Relaxed structures from a DFT study of Sn at the Σ5 (310)[001] symmetric tilt grain boundary in bcc Mo

They can include metastable forms and reference structures, such as a clean host or a free molecule. Learned potentials proposed many of the starting structures, and made any amorphous part.

A bicrystal and its third vector (Mo129Sn), relaxed in r2SCAN:
130
Lattice="7.8769 4.9818 -0.0046 -7.8769 4.9818 0.0047 -0.0156 0.0002 26.4536" pbc="T T T"
Mo -4.729 4.442 0.007
Mo -1.574 4.439 0.005
Mo 1.581 4.442 -0.002
Mo 4.73 4.443 -0.004
Mo -0.001 9.425 0
Mo -1.992 1.5 1.198
Mo 1.159 1.503 1.191
Mo -3.565 6.482 1.191
Mo -0.415 6.481 1.193
Mo 2.736 6.478 1.194
Mo -3.467 3.497 2.117
Mo -0.318 3.498 2.118
Mo 2.832 3.497 2.115
Mo -1.894 8.479 2.111
Mo 1.258 8.479 2.112
Mo -0.33 0.487 3.117
Mo -5.056 5.468 3.117
Mo -1.905 5.469 3.112
Mo 1.246 5.469 3.112
Mo 4.395 5.469 3.115
Mo -1.896 2.496 4.119
Mo 1.253 2.495 4.114
Mo -3.472 7.478 4.115
Mo -0.32 7.479 4.115
Mo 2.831 7.477 4.113
Mo -6.622 4.484 5.106
Mo -3.472 4.482 5.105
Mo -0.32 4.479 5.103
Mo 2.831 4.484 5.102
Mo 5.981 4.483 5.095
Mo -0.323 1.49 6.1
Mo -5.05 6.477 6.102
Mo -1.899 6.474 6.091
Mo 1.253 6.474 6.092
Mo 4.403 6.474 6.098
Mo -5.049 3.492 7.1
Mo -1.898 3.49 7.112
Mo 1.25 3.491 7.101
Mo 4.402 3.491 7.1
Mo -0.325 8.473 7.103
Mo -6.626 5.482 8.108
Mo -3.474 5.477 8.086
Mo -0.321 5.476 8.078
Mo 2.83 5.48 8.106
Mo 5.98 5.482 8.104
Mo -3.474 2.48 9.089
Mo -0.316 2.482 9.086
Mo 2.827 2.482 9.091
Mo -1.895 7.468 9.066
Mo 1.266 7.468 9.067
Mo -5.068 4.476 10.091
Mo -1.919 4.481 10.083
Mo 1.252 4.487 10.096
Mo 4.402 4.501 10.097
Mo -0.335 9.483 10.095
Mo -3.494 6.463 11.039
Mo -0.293 6.481 10.991
Mo -1.893 1.483 11.113
Mo 1.252 1.475 11.102
Mo 2.843 6.467 11.113
Mo -3.574 3.471 12.023
Mo -0.372 3.452 11.982
Mo 2.746 3.486 12.028
Mo 1.154 8.448 12.013
Mo -1.995 8.47 12.01
Mo -0.001 0.522 13.236
Mo -4.748 5.495 13.221
Mo 1.567 5.495 13.238
Mo 4.697 5.504 13.223
Sn -1.59 5.649 13.227
Mo 0.393 3.471 14.44
Mo 3.542 3.466 14.441
Mo -1.186 8.47 14.444
Mo 1.95 8.468 14.426
Mo -2.808 3.452 14.482
Mo -1.289 1.482 15.35
Mo 1.853 1.486 15.341
Mo 0.313 6.463 15.415
Mo 3.444 6.457 15.352
Mo -2.888 6.481 15.463
Mo -4.432 4.488 16.367
Mo -1.262 4.481 16.381
Mo 1.887 4.476 16.368
Mo 5.031 4.501 16.355
Mo 0.294 9.483 16.357
Mo -2.865 2.482 17.377
Mo 0.293 2.48 17.374
Mo 3.431 2.487 17.387
Mo -1.286 7.468 17.388
Mo 1.869 7.464 17.363
Mo 6.593 5.482 18.35
Mo -6.011 5.481 18.353
Mo -2.86 5.476 18.376
Mo 0.293 5.477 18.369
Mo 3.445 5.483 18.351
Mo 5.021 3.491 19.346
Mo 0.294 8.472 19.349
Mo -4.43 3.491 19.357
Mo -1.282 3.49 19.351
Mo 1.868 3.492 19.358
Mo 0.294 1.492 20.361
Mo -4.433 6.474 20.367
Mo -1.281 6.474 20.363
Mo 1.869 6.477 20.357
Mo 5.02 6.473 20.359
Mo 6.593 4.483 21.349
Mo -6.012 4.484 21.356
Mo -2.86 4.479 21.36
Mo 0.291 4.482 21.359
Mo 3.442 4.484 21.353
Mo -1.284 2.497 22.344
Mo 1.866 2.496 22.341
Mo -2.86 7.479 22.339
Mo 0.292 7.479 22.339
Mo 3.443 7.477 22.34
Mo 0.302 0.487 23.339
Mo -4.426 5.469 23.342
Mo -1.275 5.469 23.342
Mo 1.876 5.469 23.342
Mo 5.027 5.469 23.342
Mo -2.862 3.498 24.345
Mo 0.287 3.497 24.346
Mo 3.439 3.498 24.342
Mo -1.286 8.48 24.343
Mo 1.866 8.479 24.339
Mo -1.188 1.5 25.265
Mo 1.962 1.496 25.26
Mo -2.765 6.482 25.261
Mo 0.385 6.482 25.263
Mo 3.538 6.485 25.263
